Relaxed surfaces of Ga7Se10 (I-4)

Miller indices refer to the conventional cell with roughly a = 12.3 Å, c = 11.0 Å. A slab's termination, or an adsorbate's site, needn't be the most stable one. Unless it was free, the lattice is the bulk crystal's, which may come from another functional.

A (100) slab (28 Ga and 40 Se atoms), relaxed in r2SCAN+rVV10:
68
Lattice="10.9237 0 0 0 12.4601 0 0 0 29.0121" pbc="T T F"
Se 8.776 4.598 6.994
Ga 8.69 6.449 8.237
Se 1.424 3.362 8.346
Se 9.654 8.551 8.311
Se 2.364 7.192 8.644
Ga 7.695 3.248 8.93
Se 9.722 0.879 9.422
Ga 2.62 5.003 9.363
Se 6.633 7.179 9.549
Ga 8.244 8.959 10.173
Ga 0.165 2.661 10.275
Ga 2.581 8.49 10.528
Se 1.45 10.501 10.693
Se 6.915 10.81 10.705
Se 9.614 4.555 10.796
Se 4.352 4.257 10.861
Ga 8.436 0.063 11.214
Ga 5.633 6.226 11.478
Se 6.912 1.897 12.039
Se 9.712 8.022 12.016
Se 1.49 1.836 12.077
Se 4.282 8.166 12.208
Ga 8.367 3.784 12.627
Ga 0.167 9.93 12.592
Ga 2.816 3.614 12.714
Se 4.261 11.813 13.137
Se 1.489 5.678 13.151
Se 9.851 11.953 13.227
Se 6.894 5.589 13.445
Ga 5.551 1.148 13.918
Ga 8.449 7.453 13.996
Ga 2.858 7.47 14.077
Se 9.814 3.021 14.446
Se 6.876 9.337 14.358
Se 4.352 3.209 14.566
Se 1.414 9.353 14.654
Ga 8.32 11.221 14.935
Ga 2.987 11.237 15.016
Ga 0.089 5.082 15.094
Se 1.432 0.641 15.567
Se 4.39 6.737 15.785
Se 6.951 0.552 15.861
Se 9.723 6.877 15.875
Ga 8.278 2.616 16.298
Ga 2.905 2.446 16.385
Ga 5.629 8.761 16.42
Se 9.744 10.524 16.804
Se 6.952 4.394 16.935
Se 1.45 4.334 16.973
Se 4.25 10.669 16.996
Ga 0.171 0.004 17.534
Ga 2.975 6.167 17.798
Se 4.152 1.675 18.216
Se 9.814 1.973 18.151
Se 1.453 7.88 18.307
Se 6.912 8.189 18.319
Ga 8.043 10.2 18.484
Ga 5.627 3.569 18.737
Ga 2.782 9.731 18.839
Se 1.171 11.511 19.463
Ga 8.082 1.227 19.649
Se 4.26 5.351 19.591
Ga 2.233 2.982 20.082
Se 7.826 11.498 20.368
Se 6.886 2.868 20.666
Se 4.192 10.139 20.701
Ga 3.228 12.241 20.775
Se 3.315 1.633 22.018

A (100) slab with CO added as an adsorbate (1 C, 28 Ga, 1 O and 40 Se atoms), relaxed in r2SCAN+rVV10 with the first 34 atoms held:
70
Lattice="10.9237 0 0 0 12.4601 0 0 0 29.0121" pbc="T T F"
Se 8.776 4.598 5.744
Ga 8.69 6.449 6.987
Se 1.424 3.362 7.096
Se 9.654 8.551 7.061
Se 2.364 7.192 7.394
Ga 7.695 3.248 7.68
Ga 2.62 5.003 8.113
Se 9.722 0.879 8.172
Se 6.633 7.179 8.299
Ga 8.244 8.959 8.923
Ga 0.165 2.661 9.025
Ga 2.581 8.49 9.278
Se 1.45 10.501 9.443
Se 9.614 4.555 9.546
Se 6.915 10.81 9.455
Se 4.352 4.257 9.611
Ga 8.436 0.063 9.964
Ga 5.633 6.226 10.228
Se 1.49 1.836 10.827
Se 6.912 1.897 10.789
Se 9.712 8.022 10.766
Se 4.282 8.166 10.958
Ga 0.167 9.93 11.342
Ga 8.367 3.784 11.377
Ga 2.816 3.614 11.464
Se 1.489 5.678 11.901
Se 4.261 11.813 11.887
Se 9.851 11.953 11.977
Se 6.894 5.589 12.195
Ga 5.551 1.148 12.668
Ga 8.449 7.453 12.746
Ga 2.858 7.47 12.827
Se 6.876 9.337 13.108
Se 9.814 3.021 13.196
Se 4.353 3.21 13.313
Se 1.415 9.354 13.404
Ga 8.321 11.22 13.686
Ga 0.089 5.082 13.843
Ga 2.989 11.237 13.768
Se 1.436 0.643 14.322
Se 4.387 6.737 14.535
Se 6.951 0.551 14.611
Se 9.726 6.878 14.623
Ga 2.912 2.448 15.135
Ga 8.28 2.614 15.05
Ga 5.629 8.758 15.172
Se 9.747 10.527 15.556
Se 1.45 4.33 15.722
Se 6.951 4.398 15.665
Se 4.247 10.664 15.751
Ga 0.171 0.009 16.287
Ga 2.965 6.169 16.543
Se 9.809 1.973 16.91
Se 4.166 1.681 16.964
Se 1.437 7.877 17.045
Se 6.926 8.186 17.058
Ga 8.031 10.215 17.223
Ga 5.628 3.587 17.475
Ga 2.77 9.72 17.587
Se 1.176 11.513 18.215
Se 4.253 5.358 18.335
Ga 8.064 1.242 18.41
Ga 2.249 2.959 18.835
Se 7.736 11.515 19.093
Se 6.92 2.939 19.4
Se 4.173 10.092 19.462
Ga 3.243 12.207 19.536
Se 3.368 1.607 20.762
C 6.702 0.733 22.203
O 6.463 1.379 23.094

A (100) slab with CO added as an adsorbate (1 C, 28 Ga, 1 O and 40 Se atoms), relaxed in r2SCAN+rVV10 with the first 34 atoms held:
70
Lattice="10.9237 0 0 0 12.4601 0 0 0 29.0121" pbc="T T F"
Se 8.776 4.598 5.744
Ga 8.69 6.449 6.987
Se 1.424 3.362 7.096
Se 9.654 8.551 7.061
Se 2.364 7.192 7.394
Ga 7.695 3.248 7.68
Ga 2.62 5.003 8.113
Se 9.722 0.879 8.172
Se 6.633 7.179 8.299
Ga 8.244 8.959 8.923
Ga 0.165 2.661 9.025
Ga 2.581 8.49 9.278
Se 1.45 10.501 9.443
Se 9.614 4.555 9.546
Se 6.915 10.81 9.455
Se 4.352 4.257 9.611
Ga 8.436 0.063 9.964
Ga 5.633 6.226 10.228
Se 1.49 1.836 10.827
Se 6.912 1.897 10.789
Se 9.712 8.022 10.766
Se 4.282 8.166 10.958
Ga 0.167 9.93 11.342
Ga 8.367 3.784 11.377
Ga 2.816 3.614 11.464
Se 1.489 5.678 11.901
Se 4.261 11.813 11.887
Se 9.851 11.953 11.977
Se 6.894 5.589 12.195
Ga 5.551 1.148 12.668
Ga 8.449 7.453 12.746
Ga 2.858 7.47 12.827
Se 6.876 9.337 13.108
Se 9.814 3.021 13.196
Se 4.326 3.195 13.345
Se 1.41 9.349 13.405
Ga 2.97 11.245 13.748
Ga 8.322 11.215 13.682
Ga 0.098 5.081 13.854
Se 1.395 0.643 14.288
Se 4.392 6.735 14.539
Se 6.963 0.548 14.601
Se 9.718 6.87 14.631
Ga 2.829 2.445 15.148
Ga 8.279 2.607 15.052
Ga 5.631 8.766 15.161
Se 9.736 10.493 15.535
Se 4.281 10.692 15.679
Se 1.441 4.372 15.769
Se 6.96 4.366 15.769
Ga 0.151 12.432 16.257
Ga 3.024 6.214 16.581
Se 4.238 1.563 16.83
Se 9.8 1.945 16.891
Se 6.859 8.209 17.103
Se 1.625 7.976 17.273
Ga 8.092 10.155 17.276
Ga 5.63 3.472 17.53
Ga 2.93 9.91 17.675
Se 1.23 11.647 18.19
Ga 8.153 1.084 18.419
Se 4.307 5.303 18.354
Ga 3.322 0.373 19.025
Ga 2.015 3.578 19.083
Se 8.26 11.361 19.226
Se 4.407 10.743 19.319
Se 6.71 2.506 19.449
Se 3.121 1.989 20.635
C 1.853 5.202 20.686
O 1.324 6.142 21.029

A (100) slab (28 Ga and 40 Se atoms), relaxed in r2SCAN+rVV10 with the first 34 atoms held:
68
Lattice="10.9237 0 0 0 12.4601 0 0 0 29.0121" pbc="T T F"
Se 8.776 4.598 5.744
Ga 8.69 6.449 6.987
Se 1.424 3.362 7.096
Se 9.654 8.551 7.061
Se 2.364 7.192 7.394
Ga 7.695 3.248 7.68
Ga 2.62 5.003 8.113
Se 9.722 0.879 8.172
Se 6.633 7.179 8.299
Ga 8.244 8.959 8.923
Ga 0.165 2.661 9.025
Ga 2.581 8.49 9.278
Se 1.45 10.501 9.443
Se 9.614 4.555 9.546
Se 6.915 10.81 9.455
Se 4.352 4.257 9.611
Ga 8.436 0.063 9.964
Ga 5.633 6.226 10.228
Se 1.49 1.836 10.827
Se 6.912 1.897 10.789
Se 9.712 8.022 10.766
Se 4.282 8.166 10.958
Ga 0.167 9.93 11.342
Ga 8.367 3.784 11.377
Ga 2.816 3.614 11.464
Se 1.489 5.678 11.901
Se 4.261 11.813 11.887
Se 9.851 11.953 11.977
Se 6.894 5.589 12.195
Ga 5.551 1.148 12.668
Ga 8.449 7.453 12.746
Ga 2.858 7.47 12.827
Se 6.876 9.337 13.108
Se 9.814 3.021 13.196
Se 4.331 3.201 13.336
Se 1.408 9.349 13.405
Ga 8.32 11.216 13.679
Ga 2.965 11.251 13.746
Ga 0.09 5.078 13.86
Se 1.384 0.649 14.276
Se 4.397 6.74 14.535
Se 6.967 0.553 14.598
Se 9.719 6.872 14.634
Ga 2.822 2.455 15.127
Ga 8.276 2.615 15.054
Ga 5.629 8.772 15.159
Se 9.722 10.487 15.53
Se 4.294 10.709 15.665
Se 1.463 4.387 15.775
Se 6.966 4.375 15.777
Ga 0.134 12.427 16.242
Ga 3.046 6.253 16.591
Se 4.248 1.568 16.786
Se 9.779 1.933 16.9
Se 6.837 8.219 17.114
Se 1.656 8.019 17.277
Ga 8.087 10.153 17.286
Ga 5.617 3.481 17.525
Ga 2.959 9.958 17.682
Se 1.222 11.66 18.167
Se 4.301 5.305 18.347
Ga 8.127 1.061 18.426
Ga 3.27 0.482 18.952
Se 8.302 11.343 19.24
Ga 1.789 3.956 19.311
Se 4.407 10.875 19.308
Se 6.642 2.449 19.443
Se 2.885 2.067 20.55
